Relaxed surfaces of AcBiOF4 (P3m1)

Miller indices refer to the conventional cell with roughly a = 4.2 Å, c = 7.0 Å. A slab's termination, or an adsorbate's site, needn't be the most stable one. Unless it was free, the lattice is the bulk crystal's, which may come from another functional.

A (0001) slab (4 Ac, 4 Bi, 16 F and 4 O atoms), relaxed in r2SCAN with the first 12 atoms held:
28
Lattice="4.2032 0 0 0 7.2802 0 0 0 30.6563" pbc="T T F"
F 0 2.427 12.78
F 2.102 6.067 12.78
F 0 0 13.392
Bi 2.102 1.213 13.414
F 2.102 3.64 13.392
Bi 0 4.853 13.414
F 0 2.427 15.328
F 2.102 6.067 15.328
F 0 0 17.073
F 2.102 3.64 17.073
Ac 0 2.427 17.689
Ac 2.102 6.067 17.689
F 2.102 6.095 8.005
F 2.102 3.521 9.526
F 0 0.093 9.698
Ac 2.102 6.055 10.193
Ac 0 2.439 10.358
O 2.102 1.273 11.318
O 0 4.796 11.298
O 2.102 1.218 18.748
O 0 4.854 18.657
F 0 2.467 20.139
F 2.102 6.301 20.361
F 2.102 3.798 20.552
Bi 2.102 1.271 20.839
Bi 0 4.763 20.859
F 0 0.23 21.213
F 0 3.316 22.453
